Relaxed structures: Pnnm NiSb2(010) on Pc Ag2ZnSiS4(010)

5 cells of NiSb2(010) on 2 of Ag2ZnSiS4(010), with [101] along [100]; the film is strained by +4.9% and −3.6% in the plane and +0.5% along its normal. The learned potential PET-MAD placed the film on the substrate, for up to three pairs of terminations. DFT then relaxed up to 6 Å on each side of the interface, with the rest of the substrate held and the rest of the film rigid, and the same atoms of each slab alone.

The interface (24 Ag, 20 Ni, 48 S, 40 Sb, 12 Si and 12 Zn atoms), relaxed in r2SCAN+rVV10:
156
Lattice="6.4021 0 0 -0.1298 15.7153 0 0 0 44.8" pbc="T T F"
S 3.693 6.219 6.794
S 3.628 14.077 6.794
S 4.041 1.838 7.118
S 3.976 9.695 7.118
S 1.083 0.064 7.721
Ag 5.93 5.83 7.673
S 1.018 7.921 7.721
Ag 5.865 13.687 7.673
Si 3.239 0.031 7.933
Zn 6.156 1.883 7.858
Si 3.174 7.889 7.933
Zn 6.091 9.741 7.858
Ag 3.35 4.118 8.146
Ag 3.285 11.976 8.146
S 0.747 3.829 8.491
S 0.682 11.687 8.491
S 3.788 7.838 10.02
S 3.723 15.696 10.02
Ag -0.065 7.834 10.074
Ag -0.13 15.692 10.074
Si 0.008 3.986 10.497
Si -0.057 11.844 10.497
S 4.279 4.074 10.566
S 4.214 11.932 10.566
Ag 3.086 1.981 11.331
S 0.851 5.757 11.321
Zn 3.191 5.993 11.272
Ag 3.022 9.839 11.331
S 0.786 13.615 11.321
Zn 3.127 13.851 11.272
S 0.596 2.172 11.466
S 0.531 10.03 11.466
S 3.778 6.128 13.543
S 3.713 13.986 13.543
S 4.054 1.79 13.7
Zn 6.378 2.027 13.716
Ag 6.261 5.905 13.677
S 3.99 9.647 13.7
Zn 6.313 9.884 13.716
Ag 6.196 13.762 13.677
S 1.091 0.139 14.468
S 1.026 7.997 14.468
Si 3.217 0.037 14.567
Si 3.152 7.895 14.567
Ag 3.169 3.929 14.771
Ag 3.104 11.786 14.771
S 0.648 3.872 14.943
S 0.583 11.729 14.943
S 3.817 7.801 16.594
S 3.752 15.658 16.594
Ag 0 0 16.766
Ag -0.065 7.858 16.766
Si -0.017 3.966 16.97
Si -0.082 11.823 16.97
S 4.26 4.068 17.069
S 4.195 11.926 17.069
S 0.821 5.719 17.837
Zn 3.145 5.956 17.821
S 0.756 13.576 17.837
Zn 3.08 13.813 17.821
Ag 3.092 1.976 17.86
Ag 3.027 9.834 17.86
S 0.61 2.199 17.994
S 0.545 10.057 17.994
S 3.751 6.085 20.097
S 3.697 13.999 20.079
Zn 6.367 2.062 20.241
Ag 6.242 5.942 20.192
S 3.991 9.633 20.19
Zn 6.314 9.817 20.228
Ag 6.163 13.77 20.199
S 4.042 1.828 20.259
S 1.09 0.152 20.88
Si 3.205 0.06 21.105
Si 3.169 7.89 21.084
S 1.028 7.979 21.086
Ag 3.11 11.788 21.272
S 0.581 11.708 21.371
S 0.653 3.891 21.471
Ag 3.215 3.929 21.509
S 3.867 7.867 23.097
Ag 6.159 15.63 23.092
S 3.659 15.644 23.154
Si -0.037 11.815 23.403
Si 0.069 3.838 23.521
Ag 0.003 7.844 23.473
S 4.222 11.708 23.576
S 4.332 3.885 23.826
Zn 3.025 13.641 24.136
Zn 3.382 5.949 24.265
S 0.66 13.587 24.27
S 0.732 2.004 24.42
S 0.979 5.605 24.373
S 0.886 10.116 24.397
Ag 3.165 1.698 25.184
Ag 3.776 9.798 25.161
Sb 3.991 7.419 26.589
Sb 5.5 1.558 26.7
Sb 0.294 10.716 26.826
Sb 2.945 13.903 26.78
Sb 1.505 4.536 26.966
Ni 3.317 0.527 27.684
Ni 4.515 9.854 27.677
Ni 0.673 13.072 27.701
Ni 5.762 3.723 27.858
Ni 1.889 6.823 27.86
Sb 0.799 15.54 28.307
Sb 5.9 6.2 28.437
Sb 2.198 9.228 28.429
Sb 4.684 12.375 28.442
Sb 3.463 2.932 28.512
Sb 5.391 9.206 29.923
Sb 1.533 12.365 29.93
Sb 4.102 15.49 29.874
Sb 0.33 2.918 29.98
Sb 2.848 6.062 29.99
Ni 0.134 0.487 30.775
Ni 2.656 3.623 30.841
Ni 5.161 6.798 30.824
Ni 1.308 9.94 30.788
Ni 3.857 13.065 30.786
Sb 2.459 1.181 31.657
Sb 4.977 4.37 31.7
Sb 1.081 7.52 31.703
Sb 3.636 10.639 31.669
Sb 6.172 13.793 31.68
Sb 5.635 1.224 33.054
Sb 1.768 4.367 33.054
Sb 4.303 7.51 33.054
Sb 0.435 10.653 33.054
Sb 2.97 13.796 33.054
Ni 3.309 0.508 33.931
Ni 5.844 3.651 33.931
Ni 1.977 6.795 33.931
Ni 4.512 9.938 33.931
Ni 0.644 13.081 33.931
Sb 3.526 2.931 34.795
Sb 6.061 6.074 34.795
Sb 2.194 9.217 34.795
Sb 4.729 12.36 34.795
Sb 0.861 15.503 34.795
Sb 0.181 3.041 36.368
Sb 2.716 6.184 36.368
Sb 5.25 9.327 36.368
Sb 1.383 12.47 36.368
Sb 3.918 15.613 36.368
Ni 0.062 0.538 36.941
Ni 2.597 3.681 36.941
Ni 5.132 6.824 36.941
Ni 1.265 9.967 36.941
Ni 3.8 13.11 36.941
Sb 2.184 1.42 38.02
Sb 4.719 4.563 38.02
Sb 0.852 7.706 38.02
Sb 3.387 10.849 38.02
Sb 5.922 13.993 38.02

The strained slab of Pnnm NiSb2(010) alone (20 Ni and 40 Sb atoms), relaxed in r2SCAN+rVV10:
60
Lattice="6.4021 0 0 -0.1298 15.7153 0 0 0 25.6" pbc="T T F"
Sb 5.367 1.408 7.189
Sb 1.5 4.552 7.189
Sb 4.034 7.695 7.189
Sb 0.167 10.838 7.189
Sb 2.702 13.981 7.188
Ni 3.244 0.531 8.223
Ni 5.779 3.674 8.223
Ni 1.912 6.817 8.223
Ni 4.447 9.96 8.223
Ni 0.58 13.103 8.223
Sb 3.378 3.025 8.806
Sb 5.913 6.168 8.806
Sb 2.046 9.311 8.806
Sb 4.581 12.454 8.806
Sb 0.714 15.597 8.806
Sb 0.334 2.898 10.358
Sb 2.868 6.042 10.358
Sb 5.403 9.185 10.357
Sb 1.536 12.328 10.357
Sb 4.071 15.471 10.357
Ni 0.113 0.477 11.24
Ni 2.648 3.62 11.24
Ni 5.183 6.764 11.24
Ni 1.315 9.907 11.24
Ni 3.85 13.05 11.24
Sb 2.441 1.19 12.115
Sb 4.976 4.333 12.115
Sb 1.109 7.476 12.115
Sb 3.644 10.619 12.115
Sb 6.178 13.762 12.115
Sb 5.639 1.196 13.485
Sb 1.771 4.339 13.485
Sb 4.306 7.482 13.485
Sb 0.439 10.625 13.485
Sb 2.974 13.768 13.485
Ni 3.313 0.481 14.361
Ni 5.848 3.624 14.361
Ni 1.981 6.767 14.361
Ni 4.516 9.91 14.361
Ni 0.648 13.053 14.361
Sb 3.53 2.903 15.225
Sb 6.065 6.046 15.225
Sb 2.198 9.189 15.225
Sb 4.732 12.332 15.225
Sb 0.865 15.475 15.225
Sb 0.185 3.013 16.799
Sb 2.72 6.156 16.799
Sb 5.254 9.299 16.799
Sb 1.387 12.442 16.799
Sb 3.922 15.585 16.799
Ni 0.066 0.51 17.372
Ni 2.601 3.653 17.372
Ni 5.136 6.796 17.372
Ni 1.269 9.94 17.372
Ni 3.804 13.082 17.372
Sb 2.188 1.393 18.451
Sb 4.723 4.536 18.451
Sb 0.856 7.679 18.451
Sb 3.391 10.822 18.451
Sb 5.926 13.965 18.451
